Relaxed surfaces of Sc4SeAs3 (P-6m2)

Miller indices refer to the conventional cell with roughly a = 3.9 Å, c = 12.9 Å. A slab's termination, or an adsorbate's site, needn't be the most stable one. Unless it was free, the lattice is the bulk crystal's, which may come from another functional.

A (10-10) slab (9 As, 12 Sc and 3 Se atoms), relaxed in RPBE with the first 14 atoms held:
24
Lattice="3.9052 0 0 0 13.0251 0 0 0 26.1734" pbc="T T F"
Se 0 0 10.832
Sc 0 4.853 10.832
Sc 0 8.172 10.832
Sc 1.953 1.754 11.959
As 1.953 6.513 11.959
Sc 1.953 11.271 11.959
As 0 3.252 13.087
As 0 9.773 13.087
Se 1.953 0 14.214
Sc 1.953 4.853 14.214
Sc 1.953 8.172 14.214
Sc 0 1.754 15.341
As 0 6.513 15.341
Sc 0 11.271 15.341
Se 1.953 0 7.539
Sc 0 1.663 8.729
Sc 0 11.362 8.729
As 1.953 3.352 9.557
As 1.953 9.673 9.557
As 1.953 3.127 16.577
As 1.953 9.898 16.577
Sc 0 4.888 17.522
Sc 0 8.138 17.522
As 1.953 6.513 18.542

A (10-10) slab (9 As, 12 Sc and 3 Se atoms), relaxed in RPBE with the first 16 atoms held:
24
Lattice="3.9052 0 0 0 13.0251 0 0 0 26.1734" pbc="T T F"
Se 1.953 0 6.289
Sc 0 1.663 7.479
Sc 0 11.362 7.479
As 1.953 3.352 8.307
As 1.953 9.673 8.307
Se 0 0 9.582
Sc 0 4.853 9.582
Sc 0 8.172 9.582
Sc 1.953 1.754 10.709
As 1.953 6.513 10.709
Sc 1.953 11.271 10.709
As 0 3.252 11.837
As 0 9.773 11.837
Se 1.953 0 12.964
Sc 1.953 4.853 12.964
Sc 1.953 8.172 12.964
Sc 0 1.873 14.035
As 0 6.513 13.975
Sc 0 11.152 14.035
As 1.953 3.161 15.316
As 1.953 9.864 15.316
Sc 0 4.914 16.221
Sc 0 8.111 16.221
As 1.953 6.513 17.25

A (10-10) slab (9 As, 12 Sc and 3 Se atoms), relaxed in RPBE with the first 16 atoms held:
24
Lattice="3.9052 0 0 0 13.0251 0 0 0 26.1734" pbc="T T F"
As 1.953 6.513 6.381
Sc 0 4.888 7.401
Sc 0 8.138 7.401
As 1.953 3.127 8.347
As 1.953 9.898 8.347
Sc 0 1.754 9.582
As 0 6.513 9.582
Sc 0 11.271 9.582
Se 1.953 0 10.709
Sc 1.953 4.853 10.709
Sc 1.953 8.172 10.709
As 0 3.252 11.837
As 0 9.773 11.837
Sc 1.953 1.754 12.964
As 1.953 6.513 12.964
Sc 1.953 11.271 12.964
Se 0 0 13.984
Sc 0 4.722 13.983
Sc 0 8.303 13.983
As 1.953 3.321 15.331
As 1.953 9.705 15.331
Sc 0 1.637 16.138
Sc 0 11.388 16.138
Se 1.953 0 17.339

A (10-10) slab with N added as an adsorbate (18 As, 1 N, 24 Sc and 6 Se atoms), relaxed in RPBE with the first 32 atoms held:
49
Lattice="7.8104 0 0 0 13.0251 0 0 0 26.1734" pbc="T T F"
As 1.953 6.513 6.381
As 5.858 6.513 6.381
Sc 0 4.888 7.401
Sc 3.905 4.888 7.401
Sc 0 8.138 7.401
Sc 3.905 8.138 7.401
As 1.953 3.127 8.347
As 5.858 3.127 8.347
As 1.953 9.898 8.347
As 5.858 9.898 8.347
Sc 0 1.754 9.582
Sc 3.905 1.754 9.582
As 0 6.513 9.582
As 3.905 6.513 9.582
Sc 0 11.271 9.582
Sc 3.905 11.271 9.582
Se 1.953 0 10.709
Se 5.858 0 10.709
Sc 1.953 4.853 10.709
Sc 5.858 4.853 10.709
Sc 1.953 8.172 10.709
Sc 5.858 8.172 10.709
As 0 3.252 11.837
As 3.905 3.252 11.837
As 0 9.773 11.837
As 3.905 9.773 11.837
Sc 1.953 1.754 12.964
Sc 5.858 1.754 12.964
As 1.953 6.513 12.964
As 5.858 6.513 12.964
Sc 1.953 11.271 12.964
Sc 5.858 11.271 12.964
Se 3.914 0 13.994
Se 7.804 0 13.996
Sc 3.949 4.7 14.006
Sc 3.949 8.325 14.006
Sc 7.778 4.783 14.107
Sc 7.778 8.242 14.107
N 0.854 6.513 14.566
As 1.979 3.232 15.315
As 1.979 9.793 15.315
As 5.841 3.287 15.385
As 5.841 9.738 15.385
Sc 0.011 1.623 16.16
Sc 3.909 1.621 16.177
Sc 0.011 11.402 16.16
Sc 3.909 11.404 16.177
Se 1.955 0 17.388
Se 5.864 0 17.376

A (10-10) slab with N added as an adsorbate (18 As, 1 N, 24 Sc and 6 Se atoms), relaxed in RPBE with the first 32 atoms held:
49
Lattice="7.8104 0 0 0 13.0251 0 0 0 26.1734" pbc="T T F"
Se 1.953 0 6.289
Se 5.858 0 6.289
Sc 0 1.663 7.479
Sc 3.905 1.663 7.479
Sc 0 11.362 7.479
Sc 3.905 11.362 7.479
As 1.953 3.352 8.307
As 5.858 3.352 8.307
As 1.953 9.673 8.307
As 5.858 9.673 8.307
Se 0 0 9.582
Se 3.905 0 9.582
Sc 0 4.853 9.582
Sc 3.905 4.853 9.582
Sc 0 8.172 9.582
Sc 3.905 8.172 9.582
Sc 1.953 1.754 10.709
Sc 5.858 1.754 10.709
As 1.953 6.513 10.709
As 5.858 6.513 10.709
Sc 1.953 11.271 10.709
Sc 5.858 11.271 10.709
As 0 3.252 11.837
As 3.905 3.252 11.837
As 0 9.773 11.837
As 3.905 9.773 11.837
Se 1.953 0 12.964
Se 5.858 0 12.964
Sc 1.953 4.853 12.964
Sc 5.858 4.853 12.964
Sc 1.953 8.172 12.964
Sc 5.858 8.172 12.964
As 0 6.513 13.95
As 3.905 6.513 13.966
Sc 0 1.896 14.084
Sc 0 11.128 14.084
Sc 3.905 1.553 14.468
Sc 3.905 11.476 14.47
As 1.903 3.258 15.29
As 5.907 3.258 15.29
As 1.904 9.768 15.29
As 5.906 9.768 15.29
N 3.905 0.002 15.537
Sc 0 4.92 16.246
Sc 3.905 4.905 16.235
Sc 0 8.105 16.246
Sc 3.905 8.12 16.235
As 1.967 6.512 17.261
As 5.844 6.512 17.261
